Relaxed structures from a DFT study of these cases:
- an O vacancy with 2 N in place of 2 O beside it near the interface of amorphous HfO2 on amorphous InGaZn4O7
- an O vacancy near the interface of amorphous HfO2 on amorphous InGaZn4O7

They can include metastable forms and reference structures, such as a clean host or a free molecule. Learned potentials proposed many of the starting structures, and made any amorphous part.

A periodic cell (Ga11Hf40In11N2O154Zn44), relaxed in r2SCAN:
262
Lattice="11 0 0 0 11 0 0 0 26.5684" pbc="T T T"
O 4.428 8.635 0.053
O 2.983 6.473 0.612
O 10.966 7.144 0.581
In 1.431 2.588 0.843
O 6.787 8.983 0.885
O 9.703 9.513 0.91
Zn 0.091 10.847 1.022
Zn 7.327 7.118 1.106
O 1.881 10.024 1.161
O 6.158 5.563 1.324
Zn 2.856 8.398 1.305
Zn 5.867 1.825 1.454
O 1.304 4.544 1.47
O 5.181 10.995 1.496
In 7.966 10.532 1.601
Zn 4.38 5.966 1.941
Zn 3.305 0.092 2.028
O 10.8 1.607 2.016
Zn 10.119 7.922 2.203
O 7.733 1.464 2.32
Zn 5.529 9.168 2.438
O 2.563 1.853 2.457
O 5.294 3.285 2.573
O 8.836 4.135 2.677
Zn 6.858 4.357 2.71
Ga 9.238 2.374 2.784
O 8.371 7.264 2.797
O 4.212 7.836 2.754
Zn 1.412 5.206 3.232
O 3.39 5.47 3.624
O 6.999 9.958 3.575
Zn 0.92 1.823 3.708
In 3.651 3.215 3.748
O 0.032 6.485 3.683
O 10.223 9.156 3.921
O 3.891 10.571 3.901
In 8.95 5.711 4.134
Zn 5.688 0.207 4.36
O 1.635 3.525 4.409
Ga 3.646 7.162 4.442
O 9.872 1.855 4.515
O 2.133 8.329 4.531
Zn 8.143 8.7 4.504
O 7.005 4.838 4.633
Zn 10.055 10.919 4.728
Ga 0.351 7.925 4.796
O 4.926 2.041 5.032
O 1.172 0.286 5.083
Ga 2.66 10.04 5.097
Zn 6.269 3.331 5.505
O 8.143 7.172 5.689
O 4.973 7.383 5.661
Zn 0.893 4.63 5.888
O 9.907 4.924 5.871
Zn 9.427 3.031 6.105
Zn 6.419 6.114 6.082
O 8.809 10.33 6.097
O 5.928 10.813 6.346
O 2.13 5.947 6.493
O 10.943 7.898 6.57
Ga 1.049 1.32 6.656
O 7.665 2.357 6.75
Zn 4.557 1.23 6.753
Zn 5.269 8.961 6.755
O 3.291 9.59 6.773
O 0.319 2.962 6.91
O 5.316 4.513 6.914
Ga 7.602 0.43 6.954
In 9.359 6.543 7.332
O 2.727 1.136 7.378
Zn 10.117 9.53 7.405
Zn 3.627 5.23 7.478
O 10.931 0.311 7.735
Zn 1.608 7.315 7.828
O 7.648 5.395 8.028
O 6.26 8.213 8.317
Ga 2.529 10.364 8.333
In 6.543 3.542 8.444
O 5.125 1.96 8.497
Zn 0.655 3.96 8.61
O 10.809 5.721 8.705
O 7.571 0.165 8.756
O 9.323 8.358 8.787
O 1.302 9.024 8.777
O 2.604 4.034 8.914
O 3.373 6.784 8.935
Zn 3.223 2.227 9.226
Zn 4.547 8.244 9.413
O 4.082 10.138 9.424
Zn 5.659 0.429 9.521
Ga 0.078 0.958 9.477
In 6.708 6.346 9.612
O 1.902 0.653 9.741
O 10.844 2.705 9.838
In 7.606 9.256 9.801
O 5.358 4.733 10.026
O 7.4 2.986 10.447
In 10.88 9.011 10.396
In 3.297 5.334 10.48
Ga 10.303 6.002 10.455
O 9.928 10.994 10.498
Zn 8.052 1.165 10.806
O 5.956 7.862 10.829
O 8.434 6.057 10.862
O 3.985 1.817 11.096
O 0.558 7.17 11.112
O 6.589 10.733 11.06
In 3.193 10.817 11.287
Zn 5.657 3.29 11.464
O 8.904 8.806 11.497
Zn 0.482 3.025 11.611
Zn 8.509 4.165 11.605
O 10.446 4.639 11.712
O 1.373 9.826 11.896
O 2.192 4.338 12.053
O 3.728 6.524 12.191
Zn 2.198 8.019 12.225
O 3.978 9.211 12.346
Zn 9.309 10.494 12.393
Zn 2.93 2.548 12.52
Zn 8.319 7.301 12.547
Ga 5.121 7.729 12.525
N 8.245 1.04 12.884
O 0.99 1.798 12.985
Zn 6.551 10.963 13.036
Zn 0.607 5.495 13.101
N 5.223 3.747 13.268
O 6.569 6.936 13.382
O 8.338 4.059 13.569
Zn 3.678 5.024 13.593
O 4.845 0.62 13.675
Zn 1.015 10.76 13.688
O 1.469 7.12 13.777
O 9.562 6.652 13.911
Zn 6.523 4.962 13.959
O 10.231 9.842 13.963
Ga 8.716 2.331 14.067
O 7.118 9.478 14.282
Zn 4.081 9.988 14.3
Zn 10.821 8.037 14.377
O 2.932 2.735 14.469
O 0.029 4.354 14.624
O 4.543 8.058 14.672
O 2.251 9.581 14.826
Hf 4.776 2.314 14.878
Hf 0.952 2.57 15.045
Hf 9.308 5.216 15.34
O 9.878 1.958 15.425
O 3.071 5.604 15.396
Hf 8.743 10.154 15.379
O 1.131 0.674 15.521
Hf 2.616 7.586 15.476
Hf 6.517 7.794 15.48
O 7.286 5.861 15.581
O 8.48 8.29 16.146
O 8.152 3.711 16.227
O 5.107 3.894 16.151
O 0.699 7.88 16.214
O 7.674 0.626 16.297
O 4.851 1.045 16.418
O 10.274 9.945 16.661
O 1.799 3.257 16.783
O 5.923 9.185 16.933
Hf 1.374 10.214 16.869
O 5.437 6.65 17.015
O 9.806 5.982 17.124
Hf 3.365 4.605 17.181
O 2.97 8.79 17.179
Hf 8.798 2.095 17.367
Hf 6.631 4.774 17.404
Hf 10.151 7.979 17.527
Hf 5.989 0.136 17.668
O 2.007 0.651 18.075
O 10.282 3.499 18.174
Hf 4.572 8.04 18.158
O 10.309 1.007 18.293
O 2.951 6.264 18.251
Hf 0.991 2.269 18.519
O 7.366 3.068 18.453
O 4.926 4.37 18.561
O 0.397 9.348 18.701
O 7.727 0.538 18.826
O 7.736 5.952 18.795
O 8.772 8.742 18.909
O 4.859 9.967 18.967
O 2.393 3.822 19.162
Hf 9.61 5.137 19.219
O 0.236 6.763 19.232
O 5.247 1.568 19.295
Hf 9.473 10.636 19.585
O 5.652 7.468 19.825
Hf 1.869 5.698 20.046
Hf 4.267 3.273 20.109
Hf 7.709 7.672 20.249
Hf 7.29 2.095 20.392
Hf 1.172 8.856 20.441
O 0.759 2.008 20.529
O 8.71 3.734 20.53
Hf 4.467 0.032 20.581
O 2.783 7.572 20.611
O 2.497 10.353 20.63
O 0.035 4.681 20.743
O 9.085 1.199 20.828
O 9.06 6.452 20.961
O 5.948 3.506 21.144
O 10.964 10.408 21.08
O 3.437 1.701 21.243
O 3.563 4.995 21.201
O 8.438 9.569 21.287
O 6.307 0.509 21.394
Hf 10.161 2.783 21.561
Hf 4.741 7.419 21.672
Hf 1.676 0.764 21.916
O 4.805 9.479 21.885
O 0.022 8.021 22.069
O 6.792 7.985 22.123
O 1.432 5.957 22.331
Hf 10.254 5.92 22.497
O 7.794 2.521 22.695
O 5.759 5.929 22.651
Hf 6.725 10.023 22.674
O 1.724 3.19 22.901
Hf 9.981 9.909 22.881
O 10.879 1.172 22.958
Hf 6.567 4.114 23.02
Hf 2.927 4.638 23.122
O 1.641 9.752 23.076
O 10.333 3.967 23.222
O 3.615 7.396 23.369
O 8.304 5.502 23.455
Hf 1.581 7.724 23.489
O 4.634 3.518 23.645
O 8.355 10.907 23.574
O 8.9 8.287 23.782
O 2.378 0.997 23.872
Hf 7.164 7.108 24.093
O 5.757 0.636 24.237
Hf 0.55 2.471 24.511
O 10.981 6.737 24.504
O 6.145 8.924 24.469
Hf 7.773 1.526 24.644
O 2.476 5.708 24.806
O 10.793 9.73 24.813
Hf 4.088 1.915 24.87
Zn 9.167 4.159 24.923
O 7.219 3.603 25.007
O 9.566 2.122 25.111
Hf 1.873 10.432 25.139
O 5.655 6.123 25.245
O 2.133 8.383 25.334
Hf 3.961 7.151 25.434
O 2.415 2.97 25.58
Hf 9.871 8.13 25.671
O 3.719 0.067 25.792
O 0.01 4.129 25.762
O 8.211 7.031 25.922
Hf 5.613 10.212 26.016
O 0.815 0.95 26.071
O 7.328 0.394 26.309
Zn 5.94 4.418 26.281
O 5.128 2.634 26.395
Hf 1.112 5.696 26.378

A periodic cell (Ga11Hf40In11N2O154Zn44, charge +1, net moment 1 μB), relaxed in r2SCAN:
262
Lattice="11 0 0 0 11 0 0 0 26.5684" pbc="T T T"
O 4.412 8.649 0.064
O 2.975 6.48 0.61
O 10.955 7.155 0.586
In 1.469 2.579 0.855
O 6.778 8.986 0.876
O 9.695 9.521 0.913
Zn 0.096 10.847 1.024
Zn 7.323 7.122 1.114
O 1.878 10.025 1.19
O 6.159 5.564 1.323
Zn 2.853 8.399 1.336
O 5.19 0.003 1.506
Zn 5.867 1.835 1.461
O 1.314 4.535 1.479
In 7.956 10.534 1.599
Zn 4.374 5.951 1.937
Zn 3.312 0.083 2.041
O 10.82 1.611 2.012
Zn 10.117 7.921 2.21
O 7.742 1.463 2.319
Zn 5.529 9.155 2.446
O 2.59 1.853 2.468
O 5.304 3.289 2.584
O 8.839 4.126 2.685
Zn 6.864 4.365 2.719
Ga 9.252 2.367 2.782
O 8.371 7.253 2.804
O 4.222 7.813 2.761
Zn 1.416 5.165 3.262
O 3.399 5.442 3.624
O 7.009 9.941 3.571
Zn 0.939 1.814 3.703
O 0.036 6.449 3.68
In 3.671 3.207 3.774
O 10.258 9.124 3.913
O 3.914 10.527 3.897
In 8.964 5.691 4.143
Zn 5.698 0.196 4.346
O 9.896 1.828 4.51
O 1.655 3.498 4.45
Ga 3.676 7.121 4.453
O 2.159 8.283 4.549
Zn 8.149 8.67 4.495
O 7.012 4.826 4.653
Zn 10.095 10.892 4.69
Ga 0.371 7.883 4.787
O 1.215 0.257 5.049
O 4.95 2.009 5.032
Ga 2.688 9.998 5.097
Zn 6.294 3.303 5.501
O 8.183 7.148 5.697
O 5.007 7.339 5.671
O 9.926 4.874 5.872
Zn 0.908 4.587 5.959
O 8.822 10.299 6.043
Zn 9.455 2.987 6.113
Zn 6.444 6.073 6.13
O 5.932 10.786 6.336
O 2.171 5.916 6.489
Ga 1.1 1.282 6.619
O 10.98 7.84 6.568
O 7.677 2.328 6.74
Zn 5.303 8.928 6.741
Zn 4.596 1.23 6.77
O 3.308 9.516 6.781
Ga 7.615 0.41 6.874
O 5.268 4.413 6.924
O 0.343 2.899 6.954
In 9.376 6.472 7.337
Zn 10.108 9.468 7.328
O 2.767 1.092 7.371
Zn 3.607 5.155 7.522
O 0.018 0.196 7.664
Zn 1.76 7.392 7.701
O 7.558 5.405 7.999
O 6.288 8.217 8.325
Ga 2.595 10.342 8.337
In 6.491 3.532 8.468
O 5.133 1.9 8.555
O 7.629 0.122 8.677
O 10.663 5.5 8.72
O 9.354 8.312 8.749
Zn 0.582 3.787 8.75
O 1.398 8.975 8.777
O 3.443 6.754 8.924
O 2.539 3.998 9.007
Zn 3.245 2.21 9.268
Ga 0.152 0.823 9.398
Zn 4.585 8.228 9.427
O 4.151 10.13 9.461
Zn 5.734 0.386 9.571
In 6.668 6.323 9.64
O 1.952 0.626 9.745
O 10.577 2.482 9.819
In 7.661 9.204 9.77
O 5.325 4.71 10.084
Zn 8.314 1.2 10.293
In 10.889 8.879 10.312
O 7.343 2.906 10.438
O 9.973 10.863 10.404
In 3.277 5.378 10.517
Ga 10.266 5.808 10.471
O 8.406 6.008 10.864
O 6.007 7.888 10.856
O 0.502 7.025 11.048
O 6.933 10.883 11.045
O 3.907 1.828 11.184
In 3.216 10.754 11.327
Zn 5.521 3.193 11.528
O 8.923 8.785 11.496
Zn 8.371 4.133 11.597
O 10.412 4.42 11.694
Zn 10.585 2.449 11.798
O 1.455 9.649 11.759
O 2.253 4.516 12.177
O 3.679 6.786 12.164
Zn 1.994 7.838 12.198
Zn 9.221 10.522 12.322
Zn 2.575 2.61 12.37
O 4.601 9.652 12.427
Zn 8.307 7.273 12.505
Ga 5.129 7.875 12.605
N 9.007 1.464 12.712
Zn 6.375 10.604 12.85
O 0.917 1.629 12.96
Zn 0.547 5.284 13.089
N 5.138 3.86 13.301
O 6.59 7.005 13.419
O 8.194 4.156 13.505
Zn 3.608 5.103 13.591
Zn 1.048 10.665 13.616
O 5.25 0.868 13.712
O 1.326 6.985 13.804
Zn 6.464 5.052 13.923
O 9.563 6.608 13.859
O 10.226 9.888 13.913
Ga 8.819 2.575 14.29
O 2.46 9.514 14.316
O 7.264 9.565 14.258
O 2.833 2.662 14.358
Zn 10.741 8.041 14.368
O 10.782 4.024 14.559
Zn 4.26 10.295 14.563
O 4.654 8.176 14.682
Hf 4.706 2.402 14.829
Hf 0.958 2.389 15.094
Hf 9.258 5.258 15.303
Hf 2.624 7.756 15.296
O 3.084 5.73 15.413
Hf 8.84 10.273 15.42
O 1.297 0.496 15.54
O 9.89 1.56 15.468
Hf 6.584 7.84 15.502
O 7.274 5.828 15.643
O 8.258 3.501 15.961
O 8.564 8.32 16.093
O 4.648 0.801 16.236
O 5.022 3.859 16.232
O 0.722 8.064 16.165
O 7.575 0.635 16.296
O 1.77 3.274 16.752
O 10.25 10.006 16.813
O 5.427 6.694 17.007
O 2.988 8.928 17.03
O 5.962 9.196 16.957
O 9.795 5.996 17.058
Hf 1.357 10.266 17.095
Hf 3.299 4.714 17.173
Hf 8.778 2.028 17.375
Hf 6.544 4.834 17.437
Hf 10.186 7.976 17.535
Hf 5.894 0.157 17.586
O 10.225 3.526 18.124
Hf 4.509 8.05 18.138
O 1.975 0.757 18.206
O 7.353 3.136 18.341
O 2.954 6.388 18.297
O 10.299 1.042 18.367
Hf 0.927 2.382 18.58
O 4.875 4.51 18.582
O 7.688 0.583 18.789
O 7.698 5.982 18.76
O 0.459 9.29 18.794
O 8.787 8.733 18.897
O 4.763 10.014 18.926
O 2.331 3.932 19.142
O 0.159 6.678 19.145
O 5.211 1.637 19.222
Hf 9.56 5.154 19.199
Hf 9.408 10.643 19.612
O 5.604 7.528 19.808
Hf 4.229 3.357 20.103
Hf 1.796 5.762 20.081
Hf 7.671 7.722 20.244
Hf 7.235 2.129 20.328
Hf 4.434 0.108 20.542
O 8.641 3.748 20.477
O 0.665 2.117 20.573
Hf 1.188 8.983 20.599
O 2.72 7.623 20.675
O 2.47 10.483 20.681
O 8.996 1.219 20.828
O 10.943 4.725 20.773
O 8.992 6.478 20.951
O 5.918 3.534 21.126
O 10.891 10.492 21.105
O 3.406 1.803 21.195
O 3.515 5.018 21.215
O 8.37 9.602 21.252
O 6.258 0.582 21.373
Hf 10.018 2.813 21.616
Hf 4.715 7.466 21.678
O 4.773 9.538 21.846
Hf 1.639 0.911 21.933
O 6.751 8.034 22.127
O 10.97 8.026 22.077
O 1.393 5.959 22.332
Hf 10.198 5.956 22.492
O 5.742 5.96 22.626
O 7.834 2.596 22.686
Hf 6.672 10.08 22.663
O 1.7 3.162 22.914
Hf 9.963 9.945 22.923
O 10.842 1.21 23.003
Hf 6.542 4.151 23.008
O 1.56 9.739 23.029
Hf 2.886 4.636 23.133
O 10.301 4.005 23.254
O 8.271 5.543 23.444
O 3.596 7.424 23.372
Hf 1.549 7.712 23.504
O 8.323 10.956 23.549
O 4.61 3.545 23.639
O 2.424 0.974 23.843
O 8.868 8.335 23.797
Hf 7.134 7.15 24.095
O 5.739 0.671 24.219
O 10.948 6.763 24.51
O 6.109 8.964 24.458
Hf 0.495 2.512 24.551
Hf 7.747 1.554 24.657
O 2.435 5.74 24.797
O 10.774 9.761 24.832
Hf 4.082 1.932 24.871
Zn 9.128 4.208 24.943
O 7.189 3.632 24.991
Hf 1.865 10.452 25.113
O 9.527 2.152 25.154
O 5.634 6.148 25.235
O 2.125 8.417 25.322
Hf 3.939 7.173 25.439
O 2.391 2.994 25.563
Hf 9.85 8.149 25.686
O 3.703 0.091 25.809
O 10.97 4.162 25.78
O 8.195 7.038 25.917
Hf 5.592 10.226 26.03
O 0.816 0.964 26.063
O 7.313 0.404 26.3
Zn 5.926 4.438 26.281
O 5.12 2.647 26.398
Hf 1.097 5.702 26.404

A periodic cell (Ga11Hf40In11N2O154Zn44, charge +1, net moment 1 μB), relaxed in r2SCAN:
262
Lattice="11 0 0 0 11 0 0 0 26.5684" pbc="T T T"
O 4.421 8.643 0.079
O 2.982 6.476 0.623
O 10.967 7.145 0.578
In 1.456 2.578 0.841
O 6.79 8.981 0.883
O 9.708 9.512 0.909
Zn 0.106 10.838 1.022
Zn 7.329 7.116 1.103
O 1.885 10.016 1.2
O 6.167 5.561 1.319
Zn 2.858 8.389 1.346
Zn 5.882 1.823 1.452
O 1.314 4.53 1.478
O 5.193 10.994 1.509
In 7.971 10.527 1.598
Zn 4.388 5.952 1.939
Zn 3.319 0.078 2.042
O 10.819 1.602 2.005
Zn 10.126 7.912 2.195
O 7.745 1.452 2.328
O 2.592 1.847 2.449
Zn 5.532 9.149 2.441
O 5.323 3.28 2.577
O 8.854 4.12 2.666
Zn 6.882 4.36 2.696
Ga 9.256 2.36 2.774
O 8.381 7.244 2.791
O 4.232 7.805 2.774
Zn 1.424 5.166 3.253
O 3.406 5.43 3.615
O 7.014 9.935 3.574
Zn 0.942 1.804 3.684
In 3.673 3.199 3.743
O 0.039 6.448 3.673
O 10.232 9.123 3.921
O 3.92 10.526 3.909
In 8.98 5.681 4.127
Zn 5.71 0.184 4.35
O 1.66 3.486 4.435
O 9.891 1.826 4.502
Ga 3.66 7.106 4.458
O 2.145 8.281 4.505
Zn 8.146 8.641 4.452
O 7.031 4.83 4.63
Zn 10.069 10.892 4.697
Ga 0.362 7.886 4.78
O 1.207 0.249 5.017
O 4.959 2.001 5.003
Ga 2.672 9.986 5.079
Zn 6.297 3.302 5.445
O 8.195 7.148 5.678
O 4.997 7.339 5.674
Zn 0.914 4.58 5.932
O 9.933 4.875 5.868
Zn 9.451 2.986 6.093
Zn 6.454 6.081 6.101
O 8.821 10.337 6.087
O 2.184 5.932 6.41
O 5.925 10.788 6.361
Ga 1.105 1.274 6.586
O 10.997 7.85 6.569
Zn 4.587 1.248 6.739
O 7.669 2.338 6.727
Zn 5.29 8.932 6.731
O 3.235 9.456 6.775
Ga 7.604 0.423 6.927
O 0.333 2.88 6.923
O 5.285 4.423 6.869
O 2.769 1.073 7.339
In 9.382 6.476 7.322
Zn 10.081 9.457 7.331
Zn 3.617 5.157 7.444
Zn 1.806 7.422 7.64
O 0.117 0.119 7.652
O 7.56 5.428 7.977
O 6.295 8.241 8.319
Ga 2.536 10.326 8.316
In 6.516 3.537 8.393
O 5.118 1.93 8.513
O 7.621 0.172 8.742
Zn 0.601 3.792 8.704
O 10.661 5.501 8.721
O 9.333 8.278 8.743
O 3.454 6.748 8.849
O 2.557 3.995 8.906
O 1.438 8.904 8.865
Zn 3.222 2.201 9.208
Ga 0.122 0.8 9.376
Zn 4.57 8.231 9.374
O 4.117 10.121 9.418
Zn 5.685 0.38 9.488
In 6.664 6.32 9.623
O 1.944 0.619 9.724
O 10.685 2.488 9.797
In 7.649 9.237 9.772
O 5.293 4.724 10.062
O 7.306 2.997 10.347
In 10.863 8.822 10.304
O 10.024 10.747 10.342
In 3.272 5.367 10.425
Ga 10.196 5.774 10.45
Zn 8.124 1.224 10.583
O 5.946 7.861 10.83
O 8.355 5.991 10.9
O 6.724 10.831 11.047
O 3.936 1.822 11.134
O 0.395 6.994 11.165
In 3.185 10.761 11.269
Zn 5.546 3.144 11.363
O 8.855 8.786 11.503
Zn 8.323 4.103 11.646
O 10.346 4.4 11.694
Zn 10.645 2.422 11.75
O 1.461 9.689 11.894
O 2.276 4.477 12.052
O 3.615 6.739 12.119
Zn 1.987 7.868 12.179
Zn 2.644 2.605 12.344
Zn 9.311 10.529 12.284
N 8.957 1.45 12.409
O 4.435 9.552 12.431
Zn 8.255 7.291 12.54
Ga 5.08 7.8 12.529
Zn 6.239 10.595 12.864
O 1.004 1.703 12.976
Zn 0.228 5.502 13.064
N 5.55 3.531 13.251
O 6.497 6.961 13.409
O 8.219 4.102 13.623
Zn 2.992 5.349 13.603
Zn 0.988 10.756 13.677
O 1.413 6.999 13.817
O 4.999 0.679 13.878
O 9.568 6.631 13.865
O 10.19 9.878 13.928
Ga 8.809 2.395 13.973
Zn 6.413 5.038 14.015
O 7.17 9.53 14.222
O 2.927 2.934 14.322
Zn 10.772 8.064 14.39
Zn 4.064 10.091 14.418
O 10.906 4.276 14.625
O 4.503 8.114 14.687
O 2.222 9.61 14.781
Hf 4.702 2.359 14.94
Hf 0.991 2.59 15.032
O 9.811 1.859 15.394
Hf 9.251 5.25 15.398
Hf 8.741 10.21 15.397
O 3.034 5.7 15.471
Hf 2.583 7.687 15.521
Hf 6.484 7.852 15.497
O 1.166 0.724 15.553
O 7.268 5.921 15.607
O 5.103 4.005 16.11
O 8.465 8.338 16.133
O 0.659 7.949 16.201
O 7.603 0.658 16.29
O 8.169 3.768 16.282
O 4.728 1.171 16.532
O 10.257 10.001 16.676
O 1.831 3.282 16.756
O 5.864 9.264 16.894
Hf 1.344 10.286 16.933
O 5.438 6.719 17.037
O 9.807 6.039 17.139
Hf 3.361 4.668 17.222
O 2.937 8.866 17.199
Hf 8.771 2.104 17.364
Hf 6.625 4.808 17.436
Hf 10.134 8.027 17.554
Hf 5.947 0.204 17.676
O 1.986 0.707 18.123
O 10.275 3.543 18.153
Hf 4.551 8.077 18.188
O 10.292 1.051 18.3
O 2.973 6.339 18.284
O 7.333 3.076 18.45
Hf 0.966 2.334 18.535
O 4.918 4.386 18.562
O 0.373 9.396 18.717
O 7.711 0.565 18.819
O 7.725 5.973 18.797
O 8.745 8.775 18.904
O 4.861 10 18.981
O 2.377 3.885 19.152
Hf 9.6 5.166 19.233
O 0.235 6.815 19.244
O 5.241 1.597 19.323
Hf 9.454 10.667 19.6
O 5.642 7.504 19.834
Hf 4.252 3.301 20.13
Hf 1.848 5.737 20.091
Hf 7.699 7.717 20.275
Hf 7.269 2.116 20.397
O 0.734 2.053 20.534
O 8.7 3.754 20.512
Hf 1.158 8.889 20.463
Hf 4.455 0.058 20.599
O 2.767 7.607 20.648
O 2.483 10.387 20.631
O 0.018 4.715 20.748
O 9.065 1.221 20.835
O 9.044 6.481 20.965
O 5.938 3.534 21.148
O 10.949 10.44 21.09
O 3.419 1.737 21.241
O 3.551 5.012 21.214
O 8.428 9.589 21.284
O 6.296 0.535 21.409
Hf 10.129 2.809 21.579
Hf 4.734 7.446 21.692
Hf 1.658 0.799 21.916
O 4.787 9.507 21.903
O 0.011 8.038 22.07
O 6.778 8.02 22.139
O 1.425 5.97 22.335
Hf 10.233 5.952 22.517
O 5.763 5.952 22.649
O 7.805 2.554 22.69
Hf 6.702 10.057 22.702
O 1.713 3.201 22.906
Hf 9.974 9.926 22.894
O 10.868 1.195 22.965
Hf 6.564 4.137 23.027
Hf 2.917 4.648 23.141
O 1.629 9.764 23.064
O 10.323 3.994 23.23
O 3.612 7.399 23.381
O 8.296 5.524 23.457
Hf 1.579 7.737 23.491
O 4.631 3.532 23.646
O 8.35 10.93 23.577
O 8.893 8.304 23.786
O 2.391 1.003 23.859
Hf 7.153 7.127 24.104
O 5.758 0.639 24.23
Hf 0.542 2.487 24.521
O 10.975 6.754 24.497
O 6.129 8.935 24.484
Hf 7.769 1.544 24.657
O 2.465 5.722 24.816
O 10.793 9.741 24.814
Hf 4.09 1.922 24.868
Zn 9.162 4.178 24.936
O 7.218 3.618 25.007
O 9.56 2.135 25.12
Hf 1.876 10.444 25.123
O 5.646 6.134 25.247
O 2.138 8.403 25.328
Hf 3.953 7.166 25.451
O 2.417 2.982 25.571
Hf 9.871 8.14 25.674
O 3.716 0.078 25.798
O 0.005 4.14 25.765
O 8.214 7.034 25.92
Hf 5.605 10.218 26.034
O 0.823 0.954 26.067
O 7.323 0.405 26.312
Zn 5.935 4.423 26.281
O 5.135 2.633 26.393
Hf 1.114 5.691 26.398
